Relaxed crystal structures

CuMn2AlTe4 (I-42m), relaxed in r2SCAN:
{"group": "I-42m", "cell": {"a": 6.137, "c": 12.434}, "sites": [["Cu", "2a", 0, 0, 0], ["Al", "2b", 0, 0, 0.5], ["Mn", "4d", 0, 0.5, 0.25], ["Te", "8i", 0.2474, 0.2474, 0.1184]]}

BaMnCuAsTe (P4/nmm), relaxed in r2SCAN:
{"group": "P4/nmm", "origin": 2, "cell": {"a": 4.222, "c": 13.827}, "sites": [["Mn", "2a", 0.75, 0.25, 0], ["Cu", "2b", 0.75, 0.25, 0.5], ["Ba", "2c", 0.25, 0.25, 0.2422], ["As", "2c", 0.25, 0.25, 0.8949], ["Te", "2c", 0.25, 0.25, 0.6159]]}

Ba2Mn3CuSb3Te (P4/nmm), relaxed in r2SCAN:
{"group": "P4/nmm", "origin": 2, "cell": {"a": 4.388, "c": 28.699}, "sites": [["Cu", "2a", 0.75, 0.25, 0], ["Mn", "2b", 0.75, 0.25, 0.5], ["Mn", "4f", 0.75, 0.25, 0.2472], ["Te", "2c", 0.25, 0.25, 0.9468], ["Ba", "2c", 0.25, 0.25, 0.1198], ["Sb", "2c", 0.25, 0.25, 0.8103], ["Sb", "2c", 0.25, 0.25, 0.3047], ["Ba", "2c", 0.25, 0.25, 0.6263], ["Sb", "2c", 0.25, 0.25, 0.4426]]}

Ra2Mn3CuAs3Te (P4/nmm), relaxed in r2SCAN:
{"group": "P4/nmm", "origin": 2, "cell": {"a": 4.242, "c": 27.799}, "sites": [["Cu", "2a", 0.75, 0.25, 0], ["Mn", "2b", 0.75, 0.25, 0.5], ["Mn", "4f", 0.75, 0.25, 0.254], ["Te", "2c", 0.25, 0.25, 0.9429], ["Ra", "2c", 0.25, 0.25, 0.1308], ["As", "2c", 0.25, 0.25, 0.7981], ["As", "2c", 0.25, 0.25, 0.306], ["Ra", "2c", 0.25, 0.25, 0.623], ["As", "2c", 0.25, 0.25, 0.448]]}

MnCuAs (P4/nmm), relaxed in r2SCAN:
{"group": "P4/nmm", "origin": 2, "cell": {"a": 4.121, "c": 5.821}, "sites": [["Mn", "2a", 0.75, 0.25, 0], ["Cu", "2b", 0.75, 0.25, 0.5], ["As", "2c", 0.25, 0.25, 0.2567]]}

Ba2Mn3CuAs3Te (P4/nmm), relaxed in r2SCAN:
{"group": "P4/nmm", "origin": 2, "cell": {"a": 4.174, "c": 27.767}, "sites": [["Cu", "2a", 0.75, 0.25, 0], ["Mn", "2b", 0.75, 0.25, 0.5], ["Mn", "4f", 0.75, 0.25, 0.1037], ["As", "2c", 0.25, 0.25, 0.9498], ["As", "2c", 0.25, 0.25, 0.1565], ["Ba", "2c", 0.25, 0.25, 0.7752], ["Te", "2c", 0.25, 0.25, 0.3018], ["Ba", "2c", 0.25, 0.25, 0.6211], ["As", "2c", 0.25, 0.25, 0.4469]]}

Ba3MgMn6Cu2As6Te2 (Imm2), relaxed in r2SCAN:
{"group": "Imm2", "cell": {"a": 4.18, "b": 4.197, "c": 53.903}, "sites": [["Mg", "2a", 0, 0, 0.0005], ["Te", "2b", 0, 0.5, 0.0343], ["Cu", "2a", 0, 0, 0.0664], ["Cu", "2a", 0, 0, 0.5642], ["As", "2b", 0, 0.5, 0.5898], ["Mn", "2a", 0, 0, 0.1176], ["Mn", "2a", 0, 0, 0.6172], ["As", "2b", 0, 0.5, 0.1444], ["Ba", "2b", 0, 0.5, 0.6797], ["As", "2b", 0, 0.5, 0.2148], ["Mn", "2a", 0, 0, 0.2419], ["Mn", "2a", 0, 0, 0.742], ["As", "2b", 0, 0.5, 0.7691], ["Ba", "2b", 0, 0.5, 0.3041], ["As", "2b", 0, 0.5, 0.8393], ["Mn", "2a", 0, 0, 0.3666], ["Mn", "2a", 0, 0, 0.8664], ["As", "2b", 0, 0.5, 0.3937], ["Ba", "2b", 0, 0.5, 0.9287], ["Te", "2b", 0, 0.5, 0.4666]]}

Ba3MgMn6Cu2As6Te2 (Imm2), relaxed in HSEsol:
{"group": "Imm2", "cell": {"a": 4.19, "b": 4.19, "c": 53.253}, "sites": [["Mg", "2a", 0, 0, 0], ["Te", "2b", 0, 0.5, 0.0341], ["Ba", "2b", 0, 0.5, 0.571], ["As", "2b", 0, 0.5, 0.1058], ["Mn", "2a", 0, 0, 0.1337], ["Mn", "2a", 0, 0, 0.6337], ["As", "2b", 0, 0.5, 0.6617], ["Cu", "2a", 0, 0, 0.1875], ["Cu", "2a", 0, 0, 0.6875], ["As", "2b", 0, 0.5, 0.2134], ["Mn", "2a", 0, 0, 0.2414], ["Mn", "2a", 0, 0, 0.7414], ["As", "2b", 0, 0.5, 0.7693], ["Ba", "2b", 0, 0.5, 0.3039], ["As", "2b", 0, 0.5, 0.8384], ["Mn", "2a", 0, 0, 0.3665], ["Mn", "2a", 0, 0, 0.8665], ["As", "2b", 0, 0.5, 0.3945], ["Ba", "2b", 0, 0.5, 0.9291], ["Te", "2b", 0, 0.5, 0.466]]}

BaCuAlAs2 (I-4m2), relaxed in r2SCAN:
{"group": "I-4m2", "cell": {"a": 4.017, "c": 13.704}, "sites": [["Ba", "2a", 0, 0, 0], ["Cu", "2c", 0, 0.5, 0.25], ["Al", "2d", 0, 0.5, 0.75], ["As", "4e", 0, 0, 0.3606]]}

Ba5Mn2Cu2Al2As6Te2 (I-4m2), relaxed in r2SCAN:
{"group": "I-4m2", "cell": {"a": 4.104, "c": 57.826}, "sites": [["Ba", "2a", 0, 0, 0], ["Ba", "4e", 0, 0, 0.3834], ["Ba", "4e", 0, 0, 0.3089], ["Mn", "2c", 0, 0.5, 0.25], ["Mn", "2d", 0, 0.5, 0.75], ["Cu", "4f", 0, 0.5, 0.0585], ["Al", "4f", 0, 0.5, 0.9415], ["As", "4e", 0, 0, 0.4673], ["As", "4e", 0, 0, 0.0843], ["As", "4e", 0, 0, 0.224], ["Te", "4e", 0, 0, 0.1538]]}

Ba3MgMn6Cu2As6Te2 (P3m1), relaxed in r2SCAN:
{"group": "P3m1", "cell": {"a": 4.331, "c": 29.823}, "sites": [["Mg", "1a", 0, 0, 0.0018], ["Te", "1b", "1/3", "2/3", 0.059], ["Cu", "1c", "2/3", "1/3", 0.0905], ["Cu", "1b", "1/3", "2/3", 0.1484], ["Te", "1c", "2/3", "1/3", 0.1769], ["Ba", "1a", 0, 0, 0.2536], ["As", "1b", "1/3", "2/3", 0.3262], ["Mn", "1c", "2/3", "1/3", 0.3531], ["Mn", "1b", "1/3", "2/3", 0.4106], ["As", "1c", "2/3", "1/3", 0.4374], ["Ba", "1a", 0, 0, 0.5101], ["As", "1b", "1/3", "2/3", 0.5829], ["Mn", "1c", "2/3", "1/3", 0.6097], ["Mn", "1b", "1/3", "2/3", 0.6672], ["As", "1c", "2/3", "1/3", 0.694], ["Ba", "1a", 0, 0, 0.7667], ["As", "1b", "1/3", "2/3", 0.8395], ["Mn", "1c", "2/3", "1/3", 0.8664], ["Mn", "1b", "1/3", "2/3", 0.924], ["As", "1c", "2/3", "1/3", 0.951]]}
